Relaxed point defects in Y3MoO7 (C2221)

Each is one defect in a periodic cell, named by the atoms that it adds and removes. Nearby atoms may have rearranged, and its site needn't be the most stable one. Unless it was free, the lattice is the bulk crystal's, which may come from another functional.

One O vacancy (Mo8O55Y24, net moment 10 μB), relaxed in r2SCAN+U:
87
Lattice="-7.4459 0 7.4059 -7.4459 0 -7.4059 0 -10.4363 -22.2176" pbc="T T T"
Mo -3.817 -10.411 -25.918
Y -7.628 -10.3 -25.894
O -7.571 -9.038 -23.902
O -9.996 -8.996 -22.442
O -5.347 -9.173 -22.316
O -11.291 -9.66 -20.352
O -3.707 -9.717 -20.35
O -7.555 -9.029 -20.315
Y -5.462 -8.019 -20.278
Y -9.579 -7.935 -20.339
O -6.005 -6.555 -18.675
O -9.015 -6.484 -18.706
Mo -3.705 -10.426 -18.512
O -9.819 -9.163 -18.276
O -12.822 -9.135 -18.297
O -2.184 -8.982 -18.348
O -5.115 -9.217 -18.208
O -7.57 -9.031 -16.655
Y -9.241 -7.568 -16.671
O -11.305 -6.578 -16.725
O -3.786 -6.575 -16.691
Y -5.796 -7.673 -16.626
Y -1.791 -7.637 -16.585
O -7.494 -5.99 -16.615
Y -13.227 -7.758 -16.517
O -10.04 -8.984 -15.108
O -5.343 -9.181 -14.995
Mo -7.484 -5.167 -14.827
Y -3.921 -5.249 -14.789
O -6.003 -6.47 -14.582
O -9.041 -6.389 -14.612
O -13.413 -6.495 -14.499
O -1.598 -6.416 -14.542
O -7.563 -9.228 -13.126
Y -9.387 -7.985 -13.03
Y -5.661 -8.038 -12.988
O -7.434 -4.339 -12.994
O -11.115 -6.664 -12.762
O -3.958 -6.643 -12.755
O -7.494 -6.942 -11.765
Mo -7.44 -5.156 -11.133
Y -11.442 -5.143 -11.066
Y -3.474 -5.097 -11.079
O -9.094 -4.195 -10.939
O -5.759 -4.203 -10.938
O -7.383 -1.46 -9.369
Y -5.383 -2.504 -9.306
Y -9.442 -2.442 -9.295
O -7.459 -6.086 -9.243
O -11.158 -3.778 -9.181
O -3.603 -3.777 -9.157
O -5.902 -3.99 -7.676
O -8.696 -3.831 -7.718
O -1.259 -3.773 -7.693
O -13.344 -3.937 -7.633
Y -3.883 -5.26 -7.399
Mo -7.472 -5.232 -7.419
Y -7.273 -0.127 -7.448
O -9.597 -1.197 -7.254
O -5.195 -1.296 -7.237
O -7.437 -4.435 -5.605
O -3.719 -3.858 -5.619
O -11.075 -3.842 -5.636
Y -13.112 -2.835 -5.559
Y -5.721 -2.849 -5.618
Y -1.732 -2.776 -5.561
Y -9.116 -2.74 -5.596
O -7.366 -1.445 -5.509
O -12.367 -1.471 -3.951
O -4.966 -1.357 -4.029
O -2.199 -1.291 -3.9
O -9.597 -1.132 -3.918
Mo -7.466 -5.203 -3.707
O -5.919 -3.896 -3.517
O -8.944 -3.822 -3.537
Y -5.448 -2.438 -1.852
Y -9.382 -2.342 -1.865
O -7.376 -1.321 -1.873
O -3.746 -0.753 -1.845
O -11.126 -0.738 -1.832
Mo -11.197 -0.002 0.02
Mo -3.712 -0.012 0.007
Y -7.296 -0.028 0.085
O -5.156 -1.261 0.251
O -9.653 -1.177 0.259
O -7.381 -1.432 1.929
Y -7.743 -0.003 3.706

One Mo vacancy (Mo7O56Y24, net moment 2 μB), relaxed in r2SCAN+U:
87
Lattice="-7.4459 0 7.4059 -7.4459 0 -7.4059 0 -10.4363 -22.2176" pbc="T T T"
O -7.391 -8.975 -24.307
O -5.233 -9.172 -22.427
O -9.265 -9.025 -22.381
Y -9.44 -8.074 -20.488
O -11.162 -9.793 -20.392
O -3.749 -9.79 -20.396
O -7.416 -9.083 -20.258
Y -5.468 -8.073 -20.344
O -8.693 -6.515 -18.881
Mo -11.197 -10.404 -18.752
O -5.963 -6.474 -18.735
Y -7.724 -10.416 -18.474
O -9.68 -9.171 -18.354
O -2.299 -9.161 -18.342
O -12.388 -9.111 -18.208
O -5.023 -9.118 -18.196
O -7.457 -8.965 -16.714
Y -9.186 -7.658 -16.738
O -11.169 -6.575 -16.703
O -3.713 -6.551 -16.662
O -7.425 -5.9 -16.69
Y -1.739 -7.742 -16.616
Y -13.177 -7.645 -16.621
Y -5.697 -7.677 -16.516
O -9.95 -9.128 -15.19
O -5.428 -8.968 -14.89
Y -10.946 -5.294 -14.806
Mo -7.459 -5.192 -14.818
O -8.992 -6.59 -14.69
O -13.54 -6.614 -14.558
O -1.537 -6.375 -14.609
O -6.141 -6.416 -14.434
Y -9.465 -8.091 -13.087
Y -5.465 -8.029 -12.959
O -7.48 -9.09 -12.933
O -11.166 -6.69 -12.928
O -3.721 -6.661 -12.949
O -7.497 -4.463 -12.923
O -8.676 -6.506 -11.583
O -5.964 -6.467 -11.282
Mo -14.887 -5.218 -11.109
Y -11.452 -5.218 -11.109
Mo -7.489 -5.218 -11.109
Y -4.013 -5.218 -11.109
O -5.964 -3.969 -10.936
O -8.676 -3.93 -10.635
O -7.497 -5.973 -9.295
O -3.721 -3.775 -9.269
O -11.166 -3.746 -9.29
Y -5.465 -2.407 -9.258
O -7.48 -1.346 -9.285
Y -9.465 -2.345 -9.131
O -6.141 -4.021 -7.783
O -13.54 -3.822 -7.66
O -1.537 -4.061 -7.609
O -8.992 -3.846 -7.528
Mo -7.459 -5.244 -7.399
Y -10.946 -5.142 -7.411
O -5.428 -1.468 -7.327
O -9.95 -1.309 -7.028
Y -5.697 -2.759 -5.702
O -3.713 -3.885 -5.556
Y -13.177 -2.791 -5.597
Y -1.739 -2.694 -5.602
O -7.425 -4.537 -5.528
O -11.169 -3.861 -5.514
Y -9.186 -2.778 -5.48
O -7.457 -1.471 -5.503
O -12.388 -1.326 -4.01
O -5.023 -1.319 -4.021
O -9.68 -1.265 -3.863
O -2.299 -1.276 -3.875
Y -7.724 -0.02 -3.744
O -5.963 -3.962 -3.483
Mo -11.197 -0.032 -3.466
O -8.693 -3.921 -3.337
O -7.416 -1.354 -1.96
Y -5.468 -2.364 -1.873
O -11.162 -0.643 -1.825
O -3.749 -0.646 -1.821
Y -9.44 -2.362 -1.73
Y -14.457 0 0
Y -7.604 0 0
Mo -3.799 0 0
O -9.265 -1.411 0.163
O -5.233 -1.264 0.21
O -7.391 -1.461 2.089
